Relaxed structures: amorphous SiO2/HfO2 with an oxide layer of 75% P and 25% B

Each slab has the added oxide between SiO2 below and HfO2 above. Learned potentials melted, quenched and relaxed it. DFT then relaxed only its middle, for up to 12 steps.

A slab (B2Hf24O114P6Si24), relaxed in r2SCAN:
170
Lattice="10.5 0 0 0 10.5 0 0 0 30" pbc="T T F"
O 9.98 6.447 5.159
O 8.835 9.25 5.179
O 1.002 4.284 5.505
O 8.344 1.584 5.586
Si 9.176 7.733 5.797
O 3.7 4.014 5.922
O 8.813 4.104 5.9
O 4.013 0.08 5.96
O 2.123 1.965 6.026
Si 10.143 5.045 5.999
O 7.734 7.048 5.989
O 5.351 8.254 5.953
Si 8.335 0.041 6.108
O 6.27 3.27 6.171
Si 2.203 3.553 6.33
Si 7.845 2.907 6.421
O 1.362 9.98 6.384
O 6.756 10.362 6.448
O 5.545 5.747 6.54
Si 2.582 0.539 6.613
Si 5.262 9.753 6.577
Si 5.084 4.227 6.739
Si 6.294 7.138 6.67
O 10.095 8.07 7.094
O 9.394 0.018 7.363
Si 0.196 9.522 7.449
O 10.331 5.324 7.601
O 1.98 3.914 7.919
O 7.871 2.614 8.036
O 2.798 0.661 8.212
O 6.611 7.559 8.218
O 4.989 9.603 8.164
O 4.756 4.007 8.308
Si 0.583 4.335 8.648
O 10.26 2.956 8.821
O 0.914 9.46 8.898
Si 5.904 8.675 9.149
Si 8.726 2.96 9.352
Si 2.058 10.451 9.48
O 7.017 9.643 9.844
Si 4.929 4.236 9.889
O 8.168 4.33 9.901
O 0.992 5.018 10.046
O 6.02 5.305 10.251
O 4.941 8.035 10.295
O 1.342 1.002 10.495
O 8.778 1.858 10.522
O 5.435 2.738 10.491
O 3.105 9.74 10.466
O 3.514 4.513 10.646
O 8.236 6.939 10.591
Si 7.546 5.436 10.995
Si 2.004 4.552 11.209
Si 3.825 8.588 11.325
Si 7.025 9.924 11.428
O 0.262 7.323 11.517
O 2.668 7.454 11.491
O 5.814 0.567 11.626
O 3.604 1.55 11.646
P 5.077 1.892 11.72
Si 1.993 1.63 11.82
O 1.59 3.161 11.873
Si 9.27 6.752 11.85
O 9.056 5.175 12.001
Si 8.667 1.623 12.098
O 8.297 0.053 12.152
O 6.644 8.612 12.184
P 1.502 7.055 12.415
O 1.745 5.527 12.503
O 6.722 5.922 12.455
O 7.558 2.617 12.658
O 4.207 8.946 12.836
O 9.982 1.752 13.034
O 5.276 2.633 13.043
Si 7.038 7.346 13.134
O 1.713 0.869 13.224
O 8.698 7.539 13.188
B 6.592 2.939 13.584
O 1.318 7.672 13.74
P 0.362 0.93 14.052
O 10.368 10.038 14.243
O 6.09 7.668 14.386
Si 4.828 8.71 14.367
O 6.732 3.437 14.758
O 5.378 10.222 14.811
O 0.549 1.77 15.278
O 3.749 8.221 15.394
Hf 10.404 8.201 15.401
O 9.082 6.846 15.803
P 4.912 0.321 16.22
O 3.386 0.356 16.244
O 9.942 4.735 16.299
B 8.85 5.595 16.294
O 5.674 1.576 16.461
O 1.413 7.848 16.473
O 7.646 5.154 16.728
Hf 6.627 3.47 16.805
Hf 0.092 3.053 16.871
O 9.801 9.476 16.854
O 8.569 2.317 17.026
O 4.648 4.165 17.119
Hf 2.954 8.905 17.131
O 2.083 3.766 17.154
O 5.215 9.71 17.27
P 3.372 4.006 17.968
O 1.455 10.038 18.043
P 10.499 9.583 18.228
O 3.806 7.977 18.707
O 3.564 2.745 18.839
O 10.381 2.711 18.804
O 6.88 3.114 18.806
O 3.207 5.224 18.911
O 6.902 7.967 18.922
O 0.004 8.193 18.901
Hf 8.387 1.629 18.972
O 9.736 0.08 19.074
O 6.945 0.366 19.333
Hf 5.607 9.458 19.293
O 4.012 0.045 19.93
O 0.485 5.297 20
Hf 3.751 6.72 20.229
O 8.196 5.328 20.31
O 5.511 5.511 20.484
Hf 7.101 6.991 20.532
Hf 0.095 7.098 20.538
Hf 3.606 1.781 20.555
Hf 0.072 3.53 20.596
Hf 6.785 3.956 20.606
O 8.679 2.65 20.886
O 1.986 7.448 21.034
O 5.253 7.998 20.991
O 1.744 2.539 21.077
O 5.305 2.584 21.14
O 8.835 7.801 21.168
O 0.041 4.012 22.738
O 3.54 4.011 22.742
O 7.044 4.015 22.744
O 3.555 9.265 22.749
O 0.046 9.261 22.751
O 7.05 9.266 22.754
O 0.046 1.488 22.933
O 3.546 1.489 22.939
O 7.046 1.492 22.945
O 0.046 6.741 22.937
O 3.546 6.741 22.937
O 7.046 6.742 22.944
Hf 1.795 2.606 23.223
Hf 5.295 2.607 23.23
Hf 8.797 2.607 23.227
Hf 1.797 7.857 23.232
Hf 5.298 7.858 23.236
Hf 8.798 7.86 23.237
Hf 0.048 0.025 24.329
Hf 3.547 0.023 24.331
Hf 7.048 0.024 24.335
Hf 0.044 5.27 24.321
Hf 3.542 5.271 24.323
Hf 7.045 5.272 24.328
O 1.793 3.981 24.692
O 5.293 3.981 24.697
O 8.795 3.983 24.695
O 1.8 9.232 24.701
O 5.298 9.234 24.705
O 8.798 9.233 24.709
O 1.794 1.174 24.754
O 5.294 1.174 24.759
O 8.801 1.175 24.756
O 1.795 6.421 24.752
O 5.292 6.421 24.759
O 8.797 6.422 24.757

A slab (B2Hf24O114P6Si24), relaxed in r2SCAN:
170
Lattice="10.5 0 0 0 10.5 0 0 0 30" pbc="T T F"
O 6.786 10.088 5.269
O 1.712 0.873 5.398
O 9.535 0.22 5.474
O 4.285 0.281 5.462
O 4.627 8.132 5.529
O 7.779 2.079 5.829
O 3.583 2.873 5.821
O 4.343 5.45 5.776
O 2.183 6.984 5.844
Si 5.308 9.598 5.88
Si 8.001 0.454 6.007
Si 3.167 1.306 6.03
Si 0.483 0.132 6.209
Si 3.774 6.914 6.24
O 9.868 6.897 6.153
O 8.024 4.979 6.42
O 0.832 9.074 6.482
Si 4.42 4.039 6.604
Si 0.841 7.464 6.632
Si 7.532 3.424 6.752
O 5.934 3.531 6.811
Si 8.569 6.41 7.043
O 7.524 7.674 7.285
O 5.565 9.463 7.477
O 7.997 10.326 7.536
O 3.092 1.121 7.635
O 0.487 0.898 7.656
O 3.866 6.94 7.885
Si 7.041 9.083 8.038
O 8.294 2.97 8.104
O 3.903 4.361 8.118
O 1.005 6.893 8.156
Si 1.804 0.98 8.601
O 9.058 6.115 8.553
Si 3.947 5.738 8.991
Si 10.286 6.967 9.303
O 2.176 10.117 9.417
O 6.954 8.854 9.602
O 1.616 2.133 9.735
Si 8.295 2.596 9.685
O 5.393 5.976 9.723
O 9.969 8.356 9.917
O 9.087 1.196 10.126
O 2.848 5.676 10.148
O 0.226 5.893 10.507
O 4.642 9.764 10.493
O 6.978 2.084 10.61
O 8.78 3.813 10.675
Si 3.067 9.952 10.733
Si 6.082 9.174 10.893
Si 7.957 0.932 11.323
Si 2.08 2.151 11.29
Si 5.697 6.269 11.273
O 3.002 3.43 11.538
O 2.906 0.801 11.633
Si 3.036 5.032 11.621
O 7.14 5.656 11.628
O 2.472 8.685 11.581
O 5.808 7.817 11.725
O 7.017 10.194 11.743
Si 8.301 4.622 11.974
O 4.468 5.624 12.131
Si 0.341 6.006 12.077
O 0.799 2.168 12.327
O 1.804 5.471 12.575
Si 1.26 8.717 12.627
O 0.406 10.06 12.603
O 8.825 1.206 12.716
O 9.59 5.195 12.748
O 0.269 7.486 12.741
Si 10.404 1.02 13.002
O 7.539 3.794 13.265
O 4.975 3.359 13.395
P 6.179 3.925 13.957
O 2.1 8.704 14.103
O 6.067 5.525 14.353
O 4.224 7.394 14.401
O 0.199 1.022 14.668
P 5.609 6.867 15.042
O 6.674 7.91 14.96
P 3.06 8.217 15.164
O 6.457 3.168 15.38
O 4.527 1.278 15.517
O 3.673 9.405 15.862
P 10.061 0.821 16.047
O 9.108 10.117 16.012
P 5.211 2.478 16.136
O 9.218 2.126 16.209
O 2.35 7.345 16.18
O 4.251 3.666 16.35
O 5.21 6.546 16.456
O 8.279 6.698 16.722
Hf 7.798 8.727 16.714
O 9.096 4.354 16.82
O 0.603 0.693 17.154
B 9.007 3.029 17.238
O 0.159 6.27 17.198
O 6.145 9.604 17.175
Hf 4.498 0.07 17.289
P 9.238 5.778 17.433
O 5.733 1.945 17.465
Hf 4.826 5.007 17.723
Hf 1.683 7.218 18.148
O 6.604 5.317 18.352
O 3.439 6.224 18.419
O 3.169 1.324 18.516
O 8.773 2.618 18.47
O 8.41 8.751 18.548
O 3.184 9.131 18.626
O 0.631 8.79 18.861
Hf 1.499 0.083 19.036
O 9.015 5.679 18.971
O 1.319 5.68 19.532
O 4.574 4.104 19.573
O 5.628 9.846 19.908
O 10.267 0.445 20.11
Hf 6.776 5.656 20.232
B 6.332 0.452 20.282
O 5.695 1.646 20.263
Hf 3.791 2.16 20.293
Hf 9.324 8.931 20.268
Hf 9.072 2.221 20.382
Hf 3.224 5.505 20.376
O 5.053 6.813 20.41
Hf 4.126 8.646 20.422
O 10.414 3.528 20.684
Hf 10.141 5.529 20.65
O 2.648 0.339 20.803
O 7.647 0.354 20.769
O 7.686 3.912 20.893
O 7.771 7.236 20.879
O 2.595 7.414 20.913
O 10.382 7.454 20.937
O 2.565 3.679 20.96
O 9.016 2.047 22.518
O 3.765 2.051 22.522
O 3.766 5.549 22.52
O 9.015 5.545 22.518
O 3.765 9.048 22.521
O 9.015 9.045 22.519
O 1.237 2.047 22.717
O 6.488 2.046 22.715
O 1.238 5.548 22.715
O 6.486 5.546 22.714
O 1.237 9.048 22.716
O 6.486 9.046 22.714
Hf 2.349 0.298 23.005
Hf 7.6 0.296 23
Hf 2.35 3.799 23.005
Hf 7.601 3.796 23.001
Hf 2.351 7.298 23.003
Hf 7.6 7.297 23.001
Hf 5.015 2.046 24.106
Hf 10.263 2.046 24.104
Hf 5.013 5.546 24.104
Hf 10.262 5.545 24.104
Hf 5.014 9.046 24.105
Hf 10.264 9.045 24.105
O 0.908 0.296 24.528
O 3.716 0.299 24.479
O 6.158 0.296 24.527
O 8.965 0.299 24.476
O 0.907 3.796 24.526
O 3.716 3.803 24.48
O 6.158 3.795 24.526
O 8.966 3.798 24.477
O 0.908 7.297 24.528
O 3.717 7.299 24.48
O 6.159 7.295 24.524
O 8.966 7.297 24.476

A slab (B2Hf24O114P6Si24), relaxed in r2SCAN:
170
Lattice="10.5 0 0 0 10.5 0 0 0 30" pbc="T T F"
O 10.209 9.089 5.346
O 7.659 10.104 5.336
O 9.969 1.146 5.433
O 5.078 9.391 5.41
O 5.818 1.536 5.45
O 4.571 6.675 5.527
O 2.568 8.235 5.546
O 1.618 2.688 5.696
Si 6.171 0 5.912
O 4.926 4.071 5.897
O 2.42 5.132 5.937
Si 9.177 10.267 5.866
Si 4.148 8.184 6
O 7.561 3.459 6.085
Si 1.2 8.951 6.06
O 1.77 10.483 6.072
Si 0.911 1.338 6.202
Si 6.017 2.934 6.29
Si 4.015 5.354 6.315
Si 1.333 4.062 6.531
O 10.188 4.301 6.537
Si 8.727 3.839 7.175
O 0.701 8.116 7.364
O 6.209 0.022 7.542
O 9.097 10.41 7.506
O 4.386 8.223 7.623
O 0.667 1.459 7.802
O 5.759 2.565 7.861
O 4.184 5.686 7.924
O 8.077 5.046 8.036
O 8.884 2.545 8.148
O 1.819 3.884 8.052
Si 9.695 1.157 8.392
Si 5.887 1.155 8.651
Si 4.749 7.035 8.683
O 6.361 6.863 8.893
Si 0.97 7.788 8.899
O 1.261 6.208 9.128
O 2.258 8.713 9.263
O 4.497 0.822 9.398
Si 1.569 4.65 9.428
Si 7.308 5.628 9.392
O 7.025 1.235 9.793
O 9.818 0.772 9.928
O 10.331 8.274 9.938
O 6.27 4.623 10.188
O 4.146 7.281 10.171
O 0.342 3.982 10.277
O 2.9 4.353 10.285
O 8.36 6.058 10.58
Si 3.043 8.372 10.645
Si 4.13 0.663 10.969
O 2.95 1.735 11.277
O 3.671 9.676 11.299
Si 6.944 1.34 11.418
Si 9.734 0.701 11.53
Si 3.021 3.342 11.545
Si 0.324 8.404 11.5
O 1.863 7.901 11.644
Si 6.009 4.076 11.696
O 5.481 0.834 11.854
O 7.078 2.877 11.908
Si 0.225 3.631 11.873
O 8.188 0.497 11.999
O 4.525 3.555 12.034
O 0.094 9.922 12.025
O 10.231 2.115 12.132
Si 8.975 6.123 12.097
O 10.012 7.315 12.317
O 1.743 3.715 12.494
O 9.683 4.707 12.488
O 6.141 5.135 12.889
O 7.918 6.585 13.245
O 3.974 7.271 13.538
B 6.74 6.083 13.608
O 6.098 6.563 14.761
P 4.617 7.057 14.825
O 5.076 0.919 14.865
O 6.573 2.941 15.193
O 7.5 9.8 15.386
O 8.244 4.869 15.556
O 9.743 9.021 15.633
P 5.243 2.154 15.725
O 4.072 3.109 15.835
O 4.739 8.373 15.759
O 3.82 6.225 15.912
B 8.747 9.982 15.884
P 7.33 3.887 16.239
O 1.576 8.386 16.321
O 10.206 6.761 16.428
Hf 5.844 10.055 16.389
O 1.097 4.24 16.488
O 9.072 0.523 16.668
P 0.088 8.219 16.652
Hf 2.91 4.441 16.988
O 5.679 1.55 17.072
O 8.366 3.149 17.173
O 6.23 4.371 17.15
Hf 9.826 4.967 17.16
Hf 3.282 7.91 17.293
O 3.83 10.07 17.382
O 1.794 0.978 18.044
O 2.647 6.196 18.099
O 10.311 8.643 18.09
O 6.905 9.857 18.114
Hf 8.558 1.263 18.4
P 2.868 0.019 18.509
O 8.372 5.644 18.481
O 4.874 7.962 18.643
O 2.757 3.675 18.824
O 0.321 5.316 18.931
O 10.106 2.325 18.955
O 2.307 9.148 18.966
O 6.913 2.169 19.169
Hf 6.958 4.254 19.224
O 5.401 5.606 19.16
O 3.609 0.84 19.617
Hf 1.296 2.115 19.796
P 4.982 6.913 19.777
O 8.941 10.31 19.8
Hf 7.277 9.134 19.929
Hf 2.119 5.487 19.988
Hf 0.096 9.031 20.143
Hf 5.293 1.794 20.349
Hf 9.439 5.848 20.313
O 8.825 7.803 20.283
O 3.655 6.789 20.495
O 8.36 4.256 20.586
O 0.979 0.298 20.692
O 0.872 7.115 20.688
O 6.155 7.446 20.655
O 6.274 0.141 20.795
O 5.716 3.654 20.756
O 1.265 3.843 20.841
O 4.876 2.011 22.425
O 10.125 2.009 22.421
O 4.879 5.509 22.424
O 10.13 5.512 22.424
O 4.879 9.012 22.426
O 10.128 9.013 22.424
O 2.154 2.011 22.623
O 7.404 2.01 22.621
O 2.158 5.509 22.622
O 7.407 5.51 22.619
O 2.157 9.011 22.622
O 7.405 9.01 22.628
Hf 1.043 0.259 22.907
Hf 6.293 0.26 22.911
Hf 1.043 3.76 22.908
Hf 6.293 3.76 22.908
Hf 1.045 7.26 22.908
Hf 6.294 7.259 22.91
Hf 3.628 2.01 24.012
Hf 8.88 2.009 24.009
Hf 3.631 5.508 24.011
Hf 8.88 5.509 24.009
Hf 3.631 9.01 24.011
Hf 8.883 9.009 24.012
O 2.485 0.26 24.434
O 4.927 0.262 24.383
O 7.737 0.262 24.436
O 10.178 0.261 24.381
O 2.484 3.76 24.437
O 4.926 3.759 24.381
O 7.735 3.76 24.432
O 10.175 3.759 24.379
O 2.487 7.261 24.433
O 4.927 7.258 24.382
O 7.736 7.257 24.436
O 10.178 7.261 24.38

A slab (B2Hf24O114P6Si24), relaxed in r2SCAN:
170
Lattice="10.5 0 0 0 10.5 0 0 0 30" pbc="T T F"
O 7.376 3.233 5.018
O 6.539 0.26 5.427
Si 7.037 1.801 5.804
O 9.09 5.178 5.919
O 6.461 5.6 5.973
Si 7.638 4.477 6.059
O 8.537 1.467 6.331
O 4.227 7.091 6.432
O 10.352 9.984 6.388
O 5.668 2.308 6.543
O 6.605 8.215 6.491
O 0.634 2.072 6.612
O 10.481 7.232 6.647
Si 6.073 9.755 6.643
Si 5.798 6.813 6.802
O 4.453 9.65 6.78
Si 9.944 0.983 6.918
O 2.06 8.692 6.913
O 3.15 3.108 7.009
O 0.946 4.693 7.02
Si 10.15 5.696 7.044
Si 3.575 8.362 7.25
Si 0.469 8.68 7.164
Si 1.544 3.213 7.349
O 7.687 3.846 7.557
Si 4.573 2.698 7.669
O 6.627 10.364 8.059
O 5.784 6.479 8.409
O 9.738 0.863 8.519
O 9.519 5.755 8.537
O 4.537 1.378 8.625
O 5.279 3.87 8.584
O 0.088 8.867 8.746
O 3.736 7.984 8.839
O 1.504 2.949 8.937
Si 6.876 3.673 8.942
Si 5.978 0.838 9.191
O 6.981 2.119 9.403
Si 4.543 6.697 9.43
Si 10.343 10.248 9.556
O 3.369 5.568 9.784
O 7.491 4.772 9.944
O 1.231 0.459 10.035
Si 8.816 5.732 10.003
Si 1.275 2.063 10.25
O 8.561 7.235 10.572
O 5.829 0.164 10.667
O 9.418 9.766 10.793
O 10.35 2.459 10.936
O 4.98 6.75 11.023
O 9.787 5.028 11.079
O 2.46 2.534 11.235
Si 3.575 5.94 11.388
Si 9.283 8.323 11.555
O 2.541 7.118 11.767
Si 10.038 3.698 11.923
O 0.228 7.684 11.946
Si 5.881 0.628 12.217
O 6.711 2.035 12.295
O 3.411 4.69 12.396
Si 2.364 3.464 12.545
O 4.325 0.857 12.74
P 1.583 7.901 12.712
O 0.86 3.975 12.819
O 6.579 4.524 12.802
O 8.801 3.254 12.869
O 8.527 8.591 12.932
O 1.923 9.292 12.975
P 7.254 3.277 13.11
O 6.503 10.098 13.255
O 2.664 2.428 13.767
O 1.607 6.921 13.949
P 3.803 1.453 14.085
Si 7.624 9.238 14.081
O 4.927 2.419 14.512
O 7.224 2.801 14.628
O 6.933 8.06 14.944
O 3.433 0.45 15.105
O 8.293 10.282 15.158
B 6.079 2.304 15.259
O 10.278 7.931 15.344
P 1.069 7.245 15.459
O 0.974 5.802 16.025
O 4.656 8.704 16.072
O 2.228 7.939 16.179
Si 6.136 8.261 16.345
O 1.671 2.888 16.395
O 6.145 1.802 16.468
O 5.757 4.457 16.746
O 1.108 10.175 16.704
Hf 3.16 9.722 16.8
Si 8.183 10.253 16.788
O 9.114 3.815 17.104
Hf 0.486 4.299 17.209
O 6.214 6.901 17.244
O 6.86 9.438 17.195
O 9.361 9.266 17.411
O 8.432 1.157 17.564
B 2.01 2.297 17.564
Hf 7.324 3.098 17.559
O 2.977 1.349 17.779
P 5.86 5.52 17.829
P 0.284 9.622 17.823
O 1.284 2.828 18.648
O 7.104 4.973 18.581
O 0.925 8.491 18.652
O 3.828 9.682 18.715
O 4.675 5.677 18.787
O 0.205 0.26 18.904
O 0.864 5.292 18.958
O 5.031 3.006 19.33
O 7.603 2.747 19.5
Hf 8.92 1.207 19.682
Hf 3.918 1.407 19.673
O 7.98 10.002 19.83
O 8.283 6.592 19.971
Hf 0.988 6.799 20.317
O 9.771 3.022 20.518
Hf 4.434 4.454 20.508
Hf 8.151 4.672 20.458
O 5.324 0.366 20.631
Hf 1.082 3.792 20.561
Hf 4.393 9.071 20.617
Hf 1.001 9.738 20.641
O 2.947 2.921 20.741
O 2.454 8.158 20.747
O 6.015 8.048 20.842
Hf 7.989 8.314 20.814
O 10.165 8.199 20.936
O 2.561 5.472 21.025
O 2.711 0.267 21.058
O 9.994 0.449 21.234
O 6.265 5.069 21.154
O 10.13 5.436 21.17
O 8.029 4.253 22.746
O 1.027 9.499 22.749
O 4.535 9.5 22.747
O 8.025 9.501 22.749
O 1.032 4.247 22.752
O 4.526 4.248 22.751
O 1.028 1.524 22.949
O 4.531 1.524 22.942
O 8.029 1.529 22.933
O 1.031 6.773 22.944
O 4.529 6.775 22.94
O 8.028 6.776 22.942
Hf 2.779 0.411 23.232
Hf 6.281 0.408 23.231
Hf 9.777 0.411 23.232
Hf 2.78 5.659 23.236
Hf 6.278 5.66 23.231
Hf 9.779 5.662 23.232
Hf 1.029 2.997 24.336
Hf 4.531 2.993 24.333
Hf 8.029 2.995 24.328
Hf 1.029 8.245 24.332
Hf 4.53 8.245 24.331
Hf 8.028 8.245 24.333
O 2.779 4.287 24.71
O 6.277 4.286 24.702
O 9.777 4.288 24.703
O 2.779 9.538 24.701
O 6.278 9.537 24.707
O 9.774 9.538 24.704
O 2.781 1.846 24.759
O 6.284 1.844 24.756
O 9.774 1.847 24.759
O 2.781 7.097 24.759
O 6.278 7.095 24.759
O 9.779 7.097 24.758

A slab (B2Hf24O114P6Si24), relaxed in r2SCAN:
170
Lattice="10.5 0 0 0 10.5 0 0 0 30" pbc="T T F"
O 6.931 1.698 5.249
O 6.355 4.455 5.479
O 7.755 9.486 5.473
O 8.863 3.273 5.598
O 6.727 7.056 5.748
O 9.401 7.14 5.836
Si 7.271 3.165 5.893
Si 6.895 0.259 6.051
O 0.881 2.665 6.086
Si 8.002 7.991 6.135
O 5.298 10.439 6.053
O 4.234 6.1 6.163
Si 5.842 5.8 6.294
O 1.516 6.285 6.302
O 3.029 1.208 6.671
Si 10.006 3.238 6.735
O 3.01 3.944 6.693
Si 10.464 6.344 6.842
Si 2.876 5.554 6.887
Si 2.219 2.569 7.005
O 10.113 4.796 7.181
Si 4.367 0.51 7.256
O 7.133 3.147 7.506
O 7.339 0.576 7.609
O 8.03 8.326 7.72
O 6.109 5.636 7.881
O 9.803 2.257 8.054
O 5.075 1.674 8.159
O 4.183 9.731 8.219
O 10.271 7.116 8.266
Si 6.678 1.872 8.376
O 2.779 5.827 8.487
O 1.797 2.549 8.585
O 0.682 10.479 8.681
Si 0.496 1.488 8.914
Si 8.895 7.682 8.925
O 5.584 7.707 9.1
Si 6.373 6.331 9.3
O 7.963 6.473 9.512
Si 4.893 9.073 9.458
O 6.999 2.223 9.933
Si 2.199 5.546 9.96
O 0.986 4.511 10.246
O 9.189 8.558 10.26
O 6.006 9.972 10.259
O 0.25 1.935 10.514
O 3.701 8.836 10.508
O 3.471 4.913 10.729
O 5.854 5.742 10.741
O 1.746 6.87 10.818
Si 0.925 3.195 11.173
Si 6.467 2.253 11.448
O 4.821 2.441 11.385
O 3.101 0.712 11.539
Si 4.557 5.556 11.696
Si 8.924 8.318 11.819
Si 3.55 9.697 11.846
O 2.381 2.964 11.902
Si 6.357 9.939 11.853
O 6.887 0.905 12.224
P 3.565 2.029 12.258
O 9.001 6.758 12.306
Si 2.304 7.333 12.251
O 7.461 8.849 12.251
O 7.087 3.413 12.401
O 3.826 6.816 12.432
O 10.481 3.557 12.483
O 2.342 8.934 12.56
O 4.963 9.657 12.645
O 10.089 9.033 12.717
O 4.903 4.66 13.001
B 8.498 5.912 13.216
Si 6.382 4.34 13.527
O 7.185 5.759 13.509
O 1.251 6.992 13.471
O 3.841 1.915 13.688
P 10.001 3.705 13.915
Si 0.36 8.285 13.911
O 9.38 5.128 13.973
O 9.257 2.636 14.559
O 0.893 3.99 14.751
O 1.298 9.354 14.842
O 6.308 3.709 15.011
O 9.784 7.811 15.012
P 1.024 4.38 16.24
B 6.298 3.66 16.348
O 2.404 5.025 16.385
P 1.339 9.514 16.353
O 5.401 6.054 16.506
O 7.628 7.264 16.453
O 0.271 0.213 16.593
O 10.441 5.415 16.61
Hf 9.616 7.17 16.828
O 2.697 9.882 16.881
O 5.483 8.499 16.973
O 5.141 3.362 17.092
O 7.428 3.898 17.117
P 6.261 7.19 17.092
O 0.82 8.296 17.113
O 0.848 3.219 17.188
Hf 3.979 5.13 17.622
P 10.238 0.571 18.042
O 9.212 1.674 18.063
Hf 4.11 9.165 18.317
O 3.389 6.894 18.457
O 4.704 0.576 18.611
O 3.027 3.483 18.645
O 6.468 6.889 18.583
O 9.633 9.781 18.566
O 1.033 1.007 18.779
Hf 8.019 3.254 18.823
O 9.44 7.119 18.929
Hf 4.721 2.551 19.091
Hf 1.147 3.328 19.28
O 9.769 4.004 19.379
O 5.109 4.66 19.433
O 6.685 2.064 19.71
O 2.612 9.057 19.771
O 1.313 5.257 19.912
O 5.335 8.966 19.899
O 7.677 4.792 20.236
Hf 2.415 6.978 20.249
Hf 9.579 5.777 20.402
Hf 6.1 6.152 20.389
Hf 9.32 8.864 20.392
Hf 5.978 0.178 20.503
Hf 1.942 0.329 20.607
O 7.813 10.093 20.659
O 4.186 1.667 20.885
O 1.066 2.218 20.943
O 4.232 6.906 21.032
O 7.923 7.261 20.997
O 0.456 7.365 20.999
O 0.378 9.93 21.012
O 2.456 0.721 22.609
O 5.958 0.721 22.608
O 9.454 0.715 22.606
O 2.45 5.97 22.607
O 5.957 5.972 22.604
O 9.459 5.965 22.605
O 2.456 3.246 22.797
O 5.956 3.247 22.795
O 9.456 3.241 22.801
O 2.456 8.496 22.798
O 5.955 8.498 22.796
O 9.457 8.492 22.797
Hf 0.706 2.127 23.089
Hf 4.206 2.13 23.09
Hf 7.705 2.128 23.091
Hf 0.705 7.376 23.091
Hf 4.204 7.382 23.087
Hf 7.705 7.379 23.085
Hf 2.455 4.714 24.189
Hf 5.956 4.715 24.186
Hf 9.456 4.713 24.189
Hf 2.456 9.963 24.19
Hf 5.957 9.964 24.189
Hf 9.456 9.961 24.189
O 0.704 0.753 24.561
O 4.206 0.755 24.56
O 7.706 0.755 24.565
O 0.707 3.562 24.615
O 4.206 3.565 24.615
O 7.703 3.565 24.615
O 0.703 6.003 24.565
O 4.204 6.005 24.557
O 7.705 6.006 24.557
O 0.706 8.812 24.617
O 4.207 8.813 24.617
O 7.705 8.813 24.612
